Relaxed structures from a DFT study of interstitial Ru in YAl3N4 (Cm)

They can include metastable forms and reference structures, such as a clean host or a free molecule. Learned potentials proposed many of the starting structures, and made any amorphous part.

A periodic cell (Al54N72RuY18, charge +4), relaxed in r2SCAN:
145
Lattice="-6.4205 -3.2708 -10.0826 -5.9223 -11.4476 0.0128 -11.8446 6.5415 0.0256" pbc="T T T"
Y -18.243 -9.805 -10.031
Y -24.069 -8.148 -10.002
Y -18.165 -6.586 -10
Y -18.206 0.036 -10.023
N -12.218 -12.996 -8.759
N -12.227 -9.788 -8.803
N -12.213 -6.575 -8.795
N -12.265 -3.257 -8.776
N -18.178 -1.674 -8.777
N -15.513 -9.819 -8.652
N -18.151 -4.931 -8.662
N -9.585 -1.611 -8.672
N -12.297 -0.035 -8.734
N -18.174 -8.21 -8.623
N -21.412 -8.149 -8.582
N -15.494 -6.554 -8.644
N -9.569 -4.869 -8.611
N -15.488 -3.305 -8.608
N -15.501 -0.015 -8.587
N -18.08 1.648 -8.648
N -9.525 -8.195 -8.541
N -21.355 -4.918 -8.513
Al -10.537 -13.045 -7.98
Al -10.552 -9.825 -7.983
Al -16.417 -8.185 -7.969
Al -10.535 -6.538 -7.982
Al -10.559 -3.223 -8.004
Al -16.459 -1.684 -8.005
Al -10.546 -0.014 -8.039
Al -16.427 -4.936 -7.934
Al -16.372 1.65 -7.891
Al -13.714 -9.806 -7.663
Al -13.697 -6.552 -7.654
Al -7.814 -4.885 -7.687
Al -7.824 -1.588 -7.712
Al -19.697 -8.115 -7.608
Al -13.711 -3.296 -7.614
Al -19.606 -1.674 -7.585
Al -13.768 -0.068 -7.633
Al -19.607 -4.915 -7.529
N -7.689 -6.524 -6.769
N -7.697 -3.245 -6.782
N -13.621 -11.438 -6.661
N -13.593 -8.179 -6.674
N -13.583 -4.929 -6.658
N -19.5 -3.274 -6.572
N -13.657 -1.656 -6.594
N -13.655 1.631 -6.643
N -19.53 -6.553 -6.524
N -11.114 -9.823 -6.15
N -11.089 -6.543 -6.154
N -11.106 -3.25 -6.158
N -17.057 -1.659 -6.172
N -5.191 -1.612 -6.165
N -11.126 -0.012 -6.19
N -16.975 -8.173 -6.113
N -16.966 -4.914 -6.071
N -16.834 1.636 -5.993
Al -6.132 -6.594 -5.771
Al -6.143 -3.194 -5.77
Al -11.91 1.643 -5.751
Al -12.006 -11.445 -5.647
Al -11.971 -8.172 -5.648
Al -17.859 -6.537 -5.572
Al -11.955 -4.908 -5.624
Al -17.888 -3.292 -5.565
Al -11.993 -1.649 -5.635
Y -9.138 -6.603 -5.082
Y -9.14 -3.238 -5.091
Y -9.215 0.034 -5.075
Y -9.198 -9.921 -5.037
Y -15.048 -8.149 -5.021
Y -15.01 -4.831 -4.981
Y -3.323 -1.769 -5.026
Y -15.189 -1.487 -5.037
Ru -14.371 1.636 -4.842
N -12.506 1.637 -3.853
N -6.663 -6.479 -3.81
N -9.284 -4.917 -3.808
Y -5.02 -4.903 -3.752
N -6.661 -3.344 -3.812
N -8.925 -11.579 -3.687
N -9.056 -8.263 -3.743
N -14.886 -6.514 -3.681
N -14.905 -3.103 -3.686
N -9.019 -1.59 -3.735
N -14.782 0.189 -3.67
N -8.843 1.638 -3.747
N -14.757 3.083 -3.664
N -12.223 -8.168 -3.591
N -12.345 -4.881 -3.583
N -12.19 -1.635 -3.569
N -6.244 -0.055 -3.581
N -18.07 -6.526 -3.518
N -18.133 -3.235 -3.524
Al -7.137 1.615 -3.059
Al -7.359 -8.165 -3.022
Al -7.681 -4.915 -3.005
Al -7.32 -1.66 -3.019
Al -12.963 -0.017 -3.002
Al -12.932 3.295 -2.981
Al -13.199 -6.545 -2.935
Al -19.075 -4.89 -2.904
Al -13.207 -3.237 -2.925
Al -10.493 -8.177 -2.608
Al -16.32 -6.507 -2.552
Al -10.637 -4.902 -2.614
Al -16.362 -3.241 -2.559
Al -10.439 -1.66 -2.595
Al -4.492 -0.022 -2.598
Al -9.693 1.628 -2.172
Al -3.569 -3.187 -1.996
Al -15.434 -0.091 -1.97
N -10.377 -9.835 -1.611
N -10.408 -6.539 -1.624
N -16.206 -4.873 -1.585
N -10.356 -3.274 -1.612
N -10.3 -0.035 -1.573
N -10.303 3.294 -1.563
N -4.164 -4.903 -1.495
N -4.234 -1.585 -1.52
N -16.094 -1.685 -1.45
N -7.896 -8.135 -1.147
N -7.904 -4.919 -1.136
N -7.809 -1.686 -1.11
N -13.782 -0.039 -1.063
N -1.822 0.102 -1.051
N -8.007 1.62 -1.129
N -13.763 3.315 -1.053
N -13.743 -6.543 -1.041
N -13.668 -3.321 -1.019
Al -8.753 -9.76 -0.586
Al -8.794 -6.54 -0.6
Al -8.747 -3.287 -0.584
Al -14.608 -4.914 -0.545
Al -8.712 -0.135 -0.475
Al -8.716 3.364 -0.456
Al -2.724 -1.395 -0.392
Al -14.572 -1.843 -0.319
Al -14.488 1.633 -0.256
Y -5.963 -8.151 -0.085
Y -5.937 -4.905 -0.099
Y -6.009 1.636 -0.056
Y -5.87 -1.645 -0.035
Y -11.8 -0.073 0.017

A periodic cell (Al54N72RuY18, charge -3, atomic moments summing to 0.5 μB), relaxed in r2SCAN:
145
Lattice="-6.4205 -3.2708 -10.0826 -5.9223 -11.4476 0.0128 -11.8446 6.5415 0.0256" pbc="T T T"
Y -18.506 -3.338 -10.053
Y -18.326 -6.509 -10.028
Ru -20.906 -6.122 -9.439
N -12.093 -6.669 -8.761
N -12.116 -3.343 -8.814
N -18.128 -1.672 -8.761
N -12.132 -0.005 -8.831
N -18.094 1.657 -8.769
N -12.289 -13.124 -8.666
N -12.114 -9.937 -8.706
N -18.021 -8.181 -8.718
N -9.471 -4.974 -8.673
N -17.962 -4.891 -8.68
N -9.515 -1.658 -8.656
N -15.368 -9.83 -8.635
N -15.34 -6.555 -8.616
N -15.364 -3.248 -8.595
N -15.434 0.043 -8.588
Al -10.432 -0.003 -8.054
Al -16.314 -8.175 -8.006
Al -16.288 -4.904 -7.983
Al -10.421 -3.33 -8.045
Al -16.414 -1.645 -8.033
N -9.521 -8.33 -7.865
Al -10.427 -6.679 -7.907
Al -16.463 1.659 -7.886
N -21.42 -8.153 -7.806
Al -10.525 -9.921 -7.709
Al -13.584 -6.6 -7.666
Al -7.735 -4.918 -7.658
Al -13.596 -3.291 -7.699
Al -13.597 0.017 -7.691
Al -10.74 -13.167 -7.648
Al -13.618 -9.862 -7.624
Al -19.511 -8.13 -7.564
N -21.422 -5.065 -7.643
Al -7.825 -1.648 -7.599
Al -19.44 -4.985 -7.493
Al -19.534 -1.701 -7.494
N -13.446 -1.646 -6.768
N -7.566 -6.531 -6.681
N -13.455 -4.927 -6.732
N -13.39 1.602 -6.704
N -13.622 -11.457 -6.567
N -13.481 -8.197 -6.646
N -19.262 -3.336 -6.57
N -7.722 -3.317 -6.627
N -19.215 -6.592 -6.521
N -11.005 -3.284 -6.19
N -16.939 -1.617 -6.159
N -10.995 -0.01 -6.215
N -16.809 -8.197 -6.136
N -11.038 -6.527 -6.052
N -16.798 -4.916 -6.098
N -17.083 1.626 -6.05
N -11.183 -9.859 -5.891
N -5.385 -1.666 -5.871
Al -11.877 -4.908 -5.657
Al -11.87 -1.632 -5.732
Al -11.838 1.655 -5.692
Al -17.683 -6.551 -5.561
Al -17.727 -3.298 -5.592
Al -17.863 -0.007 -5.615
Al -11.909 -8.172 -5.54
Al -6.143 -3.312 -5.521
Al -12.05 -11.451 -5.428
Y -20.988 -6.402 -5.254
Y -15.034 1.83 -5.275
Y -9.072 -9.774 -5.158
Y -14.975 -1.571 -5.206
Y -9.047 -6.543 -5.058
Y -14.889 -4.94 -5.078
Y -14.941 -8.213 -5.018
Y -9.157 -3.247 -4.975
Y -9.186 0.025 -4.985
N -14.867 0.144 -3.975
N -14.84 -3.215 -3.872
N -8.949 -11.417 -3.763
N -14.89 3.419 -3.848
N -8.931 -8.192 -3.705
N -14.849 -6.563 -3.692
N -6.389 -6.524 -3.696
N -8.962 -4.909 -3.675
N -12.158 -1.579 -3.734
N -12.136 1.722 -3.701
N -18.063 -6.512 -3.601
N -12.192 -4.889 -3.632
N -18.134 -3.271 -3.634
N -6.41 -3.23 -3.557
N -8.997 -1.592 -3.636
N -8.974 1.645 -3.617
N -12.217 -8.157 -3.501
N -6.347 0.032 -3.444
Al -13.125 0.122 -3.251
Al -13.102 -3.212 -3.151
Al -13.173 3.372 -3.114
Al -7.21 -8.177 -2.965
Al -13.151 -6.537 -2.957
Al -19.083 -4.893 -2.993
Al -7.254 -4.888 -2.927
Al -7.308 -1.596 -2.892
Al -16.438 0.103 -2.92
Al -7.283 1.658 -2.88
Al -16.383 -3.223 -2.805
Al -4.571 -3.154 -2.792
Al -10.396 -8.173 -2.586
Al -16.369 -6.537 -2.633
Al -10.426 -4.903 -2.567
Al -4.488 0.039 -2.634
Al -10.466 -1.605 -2.529
Al -10.469 1.672 -2.537
N -4.51 -4.837 -1.979
N -16.311 -1.516 -2.002
N -16.26 -4.84 -1.807
N -4.393 -1.6 -1.666
N -10.234 -9.792 -1.599
N -10.245 -6.545 -1.585
N -10.327 -3.272 -1.579
N -10.345 3.328 -1.563
N -10.417 0.031 -1.506
N -13.71 0.162 -1.5
N -13.682 -3.156 -1.416
N -13.728 3.337 -1.276
Al -14.607 -1.452 -1.224
N -7.641 -8.183 -1.058
N -13.745 -6.471 -1.108
N -1.814 -0.001 -1.125
Al -14.681 1.707 -1.1
N -7.719 -4.9 -1.045
Al -14.595 -4.757 -0.962
N -7.844 -1.61 -1.031
N -7.85 1.681 -1.022
Al -2.768 -1.625 -0.658
Al -8.607 -9.796 -0.572
Al -8.596 -6.558 -0.55
Al -8.692 -3.288 -0.541
Al -8.758 0.023 -0.508
Al -8.73 3.335 -0.535
Y -5.543 -8.27 -0.019
Y -11.796 -6.5 -0.014
Y -5.665 -5.032 -0.038
Y -17.608 -4.871 -0.019
Y -5.857 -1.746 -0.023
Y -5.85 1.597 -0.043
Y -11.91 3.254 -0.004

A periodic cell (Al54N72RuY18, charge -1, atomic moments summing to 1 μB), relaxed in r2SCAN:
145
Lattice="-6.4205 -3.2708 -10.0826 -5.9223 -11.4476 0.0128 -11.8446 6.5415 0.0256" pbc="T T T"
Y -18.3 -6.519 -10.022
Ru -20.977 -6.123 -9.53
N -12.13 -6.621 -8.784
N -12.153 -3.305 -8.793
N -18.1 -1.675 -8.788
N -12.159 0.005 -8.789
N -12.279 -13.138 -8.665
N -12.121 -9.937 -8.735
N -9.489 -8.266 -8.672
N -18.075 -8.171 -8.693
N -18.008 -4.907 -8.667
N -9.501 -4.932 -8.666
N -18.116 1.648 -8.739
N -15.399 -9.821 -8.628
N -15.386 -6.552 -8.62
N -15.39 -3.258 -8.601
N -9.526 -1.644 -8.637
N -15.443 0.036 -8.592
Al -16.355 -8.176 -7.988
Al -10.427 -6.6 -8.034
Al -16.321 -4.903 -7.976
Al -10.458 -3.295 -8.034
Al -16.402 -1.643 -8.025
Al -10.456 0.002 -8.027
Al -10.469 -9.904 -7.871
Al -16.479 1.633 -7.866
N -21.433 -5.087 -7.843
N -15.503 3.248 -7.808
Al -10.726 -13.22 -7.651
Al -13.618 -6.585 -7.677
Al -13.625 -3.279 -7.675
Al -19.577 -1.68 -7.651
Al -13.626 0.015 -7.655
Al -13.633 -9.865 -7.644
Al -7.762 -4.914 -7.648
Al -7.818 -1.65 -7.596
Al -19.538 -8.154 -7.508
Al -19.458 -4.98 -7.483
N -13.482 -8.203 -6.684
N -7.663 -6.589 -6.713
N -13.488 -4.94 -6.723
N -13.504 -1.643 -6.714
N -13.579 -11.441 -6.589
N -19.404 -3.272 -6.635
N -7.722 -3.316 -6.606
N -13.414 1.59 -6.639
N -19.276 -6.571 -6.498
N -10.994 -6.565 -6.161
N -11.055 -3.282 -6.187
N -16.972 -1.621 -6.157
N -10.999 -0.013 -6.176
N -16.847 -8.189 -6.114
N -16.881 -4.891 -6.093
N -11.055 -9.809 -6.024
N -17.123 1.591 -6.037
N -5.359 -1.67 -5.88
Al -11.889 -4.934 -5.694
Al -11.908 -1.622 -5.697
Al -11.896 -8.177 -5.612
Al -6.073 -6.574 -5.641
Al -17.811 -3.266 -5.633
Al -11.853 1.646 -5.637
Al -11.997 -11.425 -5.491
Al -17.732 -6.554 -5.535
Al -6.143 -3.319 -5.494
Y -21.001 -6.477 -5.154
Y -15.075 1.794 -5.226
Y -14.946 -4.91 -5.086
Y -15.023 -1.546 -5.138
Y -9.053 -9.8 -5.04
Y -14.941 -8.199 -5.043
Y -9.082 -6.523 -5.03
Y -9.203 -3.236 -5
Y -9.146 0.025 -5.001
N -14.897 0.156 -3.862
N -14.855 -3.211 -3.83
N -14.914 3.35 -3.76
N -8.96 -11.46 -3.714
N -8.952 -8.16 -3.677
N -14.868 -6.544 -3.715
N -6.398 -6.495 -3.653
N -12.196 -4.907 -3.658
N -9.001 -4.881 -3.681
N -18.194 -3.263 -3.653
N -12.19 -1.57 -3.684
N -8.985 -1.6 -3.653
N -12.214 -8.166 -3.565
N -18.115 -6.542 -3.564
N -12.152 1.718 -3.641
N -8.97 1.657 -3.647
N -6.365 -3.262 -3.504
N -6.328 0.042 -3.492
Al -13.102 -3.23 -3.152
Al -13.154 0.156 -3.155
Al -13.153 -6.552 -2.997
Al -19.093 -4.914 -2.955
Al -13.208 3.317 -3.014
Al -7.235 -8.152 -2.944
Al -7.311 -4.875 -2.93
Al -7.292 -1.607 -2.912
Al -7.278 1.656 -2.908
Al -16.436 -3.231 -2.812
Al -16.454 0.139 -2.802
Al -16.395 -6.555 -2.654
Al -10.432 -8.169 -2.581
Al -10.457 -4.897 -2.566
Al -4.54 -3.212 -2.648
Al -10.464 -1.594 -2.552
Al -4.511 0.023 -2.605
Al -10.456 1.674 -2.557
N -16.344 -1.537 -1.977
N -16.3 -4.852 -1.818
N -4.448 -4.865 -1.693
N -10.258 -9.793 -1.599
N -10.311 -6.541 -1.583
N -10.367 -3.254 -1.588
N -4.391 -1.6 -1.621
N -10.33 3.325 -1.587
N -10.384 0.036 -1.54
N -13.708 -3.214 -1.388
N -13.724 0.175 -1.364
Al -14.616 -1.446 -1.277
N -13.746 -6.503 -1.142
N -7.83 -4.9 -1.065
N -7.861 -1.612 -1.054
N -1.823 0.011 -1.098
N -13.76 3.304 -1.136
N -7.693 -8.168 -1.047
Al -14.613 -4.836 -1.043
N -7.842 1.676 -1.045
Al -14.658 1.678 -0.694
Al -8.637 -9.794 -0.559
Al -8.674 -6.561 -0.552
Al -8.732 -3.267 -0.556
Al -2.772 -1.605 -0.607
Al -8.727 3.316 -0.556
Al -8.745 0.025 -0.529
Y -5.637 -8.28 -0.032
Y -11.836 -6.504 0.011
Y -5.871 -5.007 -0.013
Y -17.62 -4.892 -0.001
Y -5.896 -1.689 -0.024
Y -11.983 -0.073 0.008
Y -5.864 1.624 -0.03
Y -11.855 3.269 -0.005

A periodic cell (Al54N72RuY18, charge +1, atomic moments summing to 0.8 μB), relaxed in r2SCAN:
145
Lattice="-6.4205 -3.2708 -10.0826 -5.9223 -11.4476 0.0128 -11.8446 6.5415 0.0256" pbc="T T T"
Y -12.343 -4.938 -10.055
Y -12.328 -14.616 -10.027
Y -12.301 -8.254 -10.017
N -21.012 -4.9 -8.94
N -18.034 -8.194 -8.753
N -17.985 -4.906 -8.763
N -18.047 -1.607 -8.758
N -21.237 -8.212 -8.683
N -9.378 -8.126 -8.718
N -12.142 -6.597 -8.724
N -12.137 -3.287 -8.729
N -12.142 -0.014 -8.742
N -18.087 1.704 -8.728
N -11.984 -13.011 -8.573
N -11.975 -9.868 -8.57
N -15.354 -9.824 -8.579
N -15.387 -6.557 -8.569
N -9.48 -4.923 -8.611
N -15.393 -3.26 -8.569
N -9.429 -1.644 -8.593
N -15.427 0.033 -8.584
Al -10.062 -9.822 -8.346
Al -21.916 -6.516 -8.321
Al -16.355 -8.171 -7.979
Al -10.439 -6.555 -7.983
Al -16.333 -4.904 -7.989
Al -10.439 -3.29 -7.983
Al -16.369 -1.625 -7.989
Al -10.442 -0.007 -7.994
Al -16.388 1.658 -7.974
Al -19.493 -8.205 -7.627
Al -13.635 -6.55 -7.609
Al -19.425 -4.904 -7.632
Al -7.728 -4.897 -7.628
Al -13.627 -3.275 -7.619
Al -7.726 -1.672 -7.553
Al -19.488 -1.594 -7.616
Al -13.638 -0.001 -7.632
Al -13.646 -9.773 -7.544
Ru -11.443 -11.443 -7.221
N -19.479 -6.546 -6.688
N -7.6 -6.526 -6.656
N -19.479 -3.26 -6.688
N -13.528 -1.637 -6.652
N -13.528 1.633 -6.66
N -13.549 -8.155 -6.597
N -13.512 -4.915 -6.642
N -7.639 -3.293 -6.613
N -13.533 -11.445 -6.549
N -16.976 -8.169 -6.124
N -11.02 -6.591 -6.103
N -16.998 -4.9 -6.13
N -11.027 -3.285 -6.121
N -16.987 -1.624 -6.124
N -11.056 -0.001 -6.142
N -16.974 1.686 -6.095
N -5.411 -1.541 -5.652
N -11.321 -9.905 -5.638
Al -17.873 -6.538 -5.604
Al -11.91 -4.931 -5.607
Al -17.871 -3.26 -5.603
Al -11.929 -1.648 -5.626
Al -17.844 0.023 -5.589
Al -11.932 1.642 -5.625
Al -11.987 -8.175 -5.483
Al -6.079 -3.27 -5.494
Y -9.216 -13.032 -5.113
Y -9.206 -9.846 -5.104
Y -15.055 -4.915 -5.065
Y -15.049 -1.63 -5.062
Y -15.072 -8.178 -4.999
Y -9.085 -6.556 -5.016
Y -9.133 -3.281 -4.983
Y -9.192 -0.007 -5.001
Al -6.172 0.004 -4.978
Y -15.028 1.671 -5.045
N -9.021 -11.444 -3.687
N -9.005 -8.228 -3.705
N -14.933 -6.522 -3.679
N -8.989 -4.928 -3.652
N -14.926 -3.277 -3.724
N -14.93 0.015 -3.722
N -9.013 1.63 -3.66
N -14.948 3.326 -3.714
N -18.171 -6.525 -3.585
N -6.341 -6.545 -3.589
N -12.229 -4.924 -3.587
N -18.172 -3.277 -3.578
N -12.235 -1.637 -3.602
N -9.007 -1.63 -3.645
N -12.247 1.658 -3.614
N -12.283 -8.153 -3.461
N -6.374 -3.295 -3.469
N -6.416 0.005 -3.154
Al -7.294 -8.202 -2.968
Al -13.19 -3.295 -3.018
Al -13.192 0.024 -3.02
Al -13.224 3.314 -2.989
Al -13.226 -6.536 -2.933
Al -19.147 -4.904 -2.941
Al -7.293 -4.922 -2.892
Al -7.358 -1.673 -2.804
Al -7.363 1.68 -2.816
Al -10.469 -8.192 -2.562
Al -16.426 -6.53 -2.58
Al -10.476 -4.926 -2.56
Al -16.418 -3.28 -2.619
Al -4.569 -3.246 -2.591
Al -16.419 0.018 -2.614
Al -10.499 1.645 -2.556
Al -10.49 -1.643 -2.541
Al -4.514 0.003 -2.487
N -10.319 -6.557 -1.572
N -16.31 -4.895 -1.581
N -4.447 -4.902 -1.611
N -10.356 -3.295 -1.564
N -16.292 -1.632 -1.63
N -4.402 -1.646 -1.554
N -10.379 0.005 -1.565
N -10.371 3.293 -1.593
N -10.311 -9.794 -1.531
N -13.756 -3.306 -1.194
N -13.755 0.04 -1.2
N -7.803 -8.181 -1.074
N -13.78 -6.546 -1.087
N -1.893 0.004 -1.086
N -13.75 3.295 -1.13
N -7.817 -4.924 -1.02
N -7.902 -1.659 -0.977
N -7.916 1.665 -0.991
Al -14.585 -1.632 -0.807
Al -14.642 -4.927 -0.664
Al -14.622 1.675 -0.683
Al -8.715 -6.552 -0.551
Al -2.79 -1.634 -0.571
Al -8.707 -9.806 -0.546
Al -8.746 -3.299 -0.5
Al -8.769 0.001 -0.506
Al -8.767 3.296 -0.535
Y -5.89 -8.167 0
Y -11.848 -6.563 -0.002
Y -11.884 -3.274 0.008
Y -11.899 0.009 0.015
Y -5.939 1.614 0.01
Y -11.857 3.319 0.011

A periodic cell (Al54N72RuY18, charge +3, atomic moments summing to 0.9 μB), relaxed in r2SCAN:
145
Lattice="-6.4205 -3.2708 -10.0826 -5.9223 -11.4476 0.0128 -11.8446 6.5415 0.0256" pbc="T T T"
Y -18.307 -9.825 -10.041
Y -24.055 -8.15 -9.972
Y -18.175 -6.582 -10
Y -18.204 -3.333 -10.016
Y -18.189 0.045 -9.967
N -12.185 -9.793 -8.771
N -12.193 -6.557 -8.78
N -12.231 -3.284 -8.751
N -12.174 -13.005 -8.724
N -18.138 -8.217 -8.65
N -18.154 -1.665 -8.723
N -12.247 -0.032 -8.728
N -15.468 -9.822 -8.632
N -21.374 -8.153 -8.573
N -15.47 -6.555 -8.641
N -18.132 -4.939 -8.646
N -15.49 -3.297 -8.64
N -9.552 -1.617 -8.646
N -15.485 -0.031 -8.619
N -18.036 1.66 -8.597
N -9.498 -8.185 -8.457
N -21.326 -4.919 -8.468
N -9.526 -4.867 -8.545
Al -16.398 -8.192 -7.977
Al -10.527 -6.527 -7.952
Al -10.538 -3.236 -7.977
Al -16.419 -1.679 -7.979
Al -10.517 -0.008 -8.026
Al -10.493 -13.051 -7.938
Al -10.521 -9.826 -7.938
Al -16.402 -4.933 -7.937
Al -16.308 1.64 -7.89
Al -7.783 -1.595 -7.684
Al -13.742 -0.069 -7.653
Al -13.678 -9.811 -7.643
Al -19.646 -8.132 -7.599
Al -13.679 -6.547 -7.642
Al -7.77 -4.881 -7.639
Al -13.709 -3.292 -7.63
Al -19.575 -4.918 -7.498
Al -19.575 -1.666 -7.533
N -13.555 -8.181 -6.673
N -7.625 -6.513 -6.716
N -13.577 -4.924 -6.656
N -7.639 -3.242 -6.739
N -13.584 1.613 -6.685
N -13.563 -11.441 -6.649
N -13.632 -1.664 -6.614
N -19.495 -6.559 -6.523
N -19.461 -3.272 -6.538
N -11.091 -0.018 -6.168
N -11.082 -9.822 -6.106
N -16.954 -8.177 -6.112
N -11.082 -6.538 -6.123
N -16.95 -4.913 -6.065
N -11.087 -3.255 -6.131
N -16.99 -1.657 -6.123
N -5.129 -1.614 -6.111
N -16.713 1.634 -5.956
Al -6.09 -3.184 -5.719
Al -17.92 -0.065 -5.687
Al -11.888 1.636 -5.731
Al -11.966 -11.448 -5.597
Al -11.955 -8.179 -5.612
Al -17.837 -6.541 -5.564
Al -11.953 -4.905 -5.608
Al -11.977 -1.648 -5.631
Al -17.848 -3.283 -5.536
Y -9.12 -6.609 -5.069
Y -9.119 -3.26 -5.078
Y -9.169 0.022 -5.084
Y -9.163 -9.936 -5.005
Y -15.02 -8.136 -5.036
Y -15.005 -4.801 -4.979
Y -15.105 -1.419 -4.995
Y -15.087 4.71 -4.953
Ru -14.395 1.64 -4.902
N -6.635 -6.478 -3.776
N -9.278 -4.933 -3.786
N -6.648 -3.351 -3.786
N -8.943 -11.602 -3.658
N -9.064 -8.257 -3.723
N -14.922 -6.497 -3.694
Y -4.953 -4.898 -3.683
N -14.922 -3.083 -3.672
N -9.046 -1.607 -3.74
N -12.24 1.639 -3.658
N -8.96 1.645 -3.728
N -12.276 -8.182 -3.578
N -12.36 -4.882 -3.574
N -12.235 -1.625 -3.571
N -6.295 -0.047 -3.558
N -14.796 0.233 -3.556
N -18.108 -6.532 -3.517
N -18.145 -3.238 -3.501
N -14.771 3.046 -3.544
Al -7.359 -8.159 -3
Al -7.661 -4.919 -2.997
Al -7.344 -1.663 -3.015
Al -12.988 0.007 -2.955
Al -7.269 1.616 -2.972
Al -13.235 -6.547 -2.939
Al -19.087 -4.902 -2.878
Al -13.225 -3.231 -2.913
Al -12.96 3.28 -2.929
Al -10.521 -8.19 -2.6
Al -16.355 -6.505 -2.56
Al -10.644 -4.91 -2.603
Al -10.479 -1.656 -2.61
Al -4.516 -0.03 -2.577
Al -10.344 1.636 -2.556
Al -16.369 -3.23 -2.537
Al -3.575 -3.189 -1.905
Al -15.435 -0.078 -1.885
N -10.343 -9.836 -1.608
N -10.429 -6.548 -1.603
N -16.225 -4.877 -1.579
N -10.382 -3.269 -1.62
N -10.391 -0.003 -1.631
N -10.394 3.269 -1.61
N -4.244 -1.57 -1.453
N -4.18 -4.9 -1.378
N -16.089 -1.693 -1.401
N -7.882 -8.125 -1.127
N -13.8 -6.58 -1.068
N -7.924 -4.909 -1.131
N -7.866 -1.656 -1.132
N -7.885 1.613 -1.107
N -13.681 -3.336 -1.008
N -13.783 -0.045 -0.972
N -1.809 0.094 -1.019
N -13.768 3.33 -0.957
Al -8.73 -9.76 -0.579
Al -8.806 -6.539 -0.588
Al -8.768 -3.268 -0.597
Al -8.742 -0.027 -0.592
Al -8.742 3.248 -0.575
Al -14.623 -4.935 -0.546
Al -14.563 -1.847 -0.276
Al -2.723 -1.393 -0.335
Al -2.644 -4.904 -0.199
Y -5.973 -4.909 -0.052
Y -5.954 -8.156 -0.045
Y -5.934 -1.638 -0.035
Y -5.937 1.622 -0.026

A periodic cell (Al27N36RuY9, charge +2), relaxed in r2SCAN:
73
Lattice="0 -9.8123 0 9.1326 0 5.0285 -8.6343 -4.9061 5.0669" pbc="T T T"
N 0.164 -8.17 1.243
N 0.161 -4.946 1.243
N 0.257 -1.651 1.335
N 2.772 -6.556 1.608
Al 1.821 -8.181 2.089
Al 1.819 -4.933 2.088
Al 1.94 -1.649 2.141
Al -1.321 -8.16 2.344
Al -1.323 -4.953 2.344
Al -1.298 -1.65 2.302
Al 4.464 -6.556 2.561
N -1.242 -9.841 3.242
N -1.243 -3.272 3.241
N 4.757 -1.65 3.296
N -1.17 -6.557 3.363
N 4.66 -8.199 3.478
N 4.658 -4.912 3.478
N 1.266 -8.201 3.924
N 1.265 -4.91 3.923
N -4.628 -9.787 4.022
N -4.472 -6.556 3.989
N -4.629 -3.325 4.023
N 1.485 -1.651 4.027
Al 0.33 -9.78 4.296
Al 0.328 -3.331 4.295
Al 6.407 -1.649 4.291
Al 6.291 -8.203 4.415
Al 0.436 -6.556 4.425
Al 6.291 -4.906 4.414
Al -5.377 -8.044 4.678
Al -5.376 -5.068 4.679
Al -5.272 -11.462 4.881
Y -2.593 -9.778 5.006
Y -2.595 -3.331 5.006
Ru 3.75 -1.651 4.966
Y 3.165 -8.373 5.085
Y -2.559 -6.556 5.07
Y 3.163 -4.739 5.087
N -0.291 -9.905 6.214
N -0.295 -3.204 6.214
N -2.958 -11.461 6.254
N 3.376 -6.557 6.285
N 6.066 -1.65 6.325
Y 1.484 -11.468 6.36
N -2.634 -8.194 6.397
N 6.036 -8.188 6.439
N -2.632 -4.917 6.398
N 6.035 -4.925 6.438
N 3.426 -10.062 6.477
N 0.115 -6.555 6.495
N 3.429 -3.053 6.477
N -5.812 -8.198 6.563
N -5.809 -4.914 6.564
Al -1.268 -11.459 7.03
Al 5.237 -9.854 7.019
Al 5.239 -3.26 7.019
Al -0.893 -8.229 7.078
Al 5.068 -6.557 7.079
Al -0.893 -4.88 7.08
Al -4.093 -14.686 7.511
Al -4.094 -8.238 7.509
Al 1.966 -6.556 7.473
Al 2.851 -9.785 8.151
Al 2.851 -3.326 8.15
N 2.217 -8.123 8.559
N 2.219 -4.988 8.561
N 2.245 -11.462 8.726
N -1.526 -11.459 8.893
N -1.367 -8.221 8.953
N -1.367 -4.887 8.953
Y 0.444 -11.464 9.975
Y 0.583 -8.176 10.042
Y 0.582 -4.939 10.041
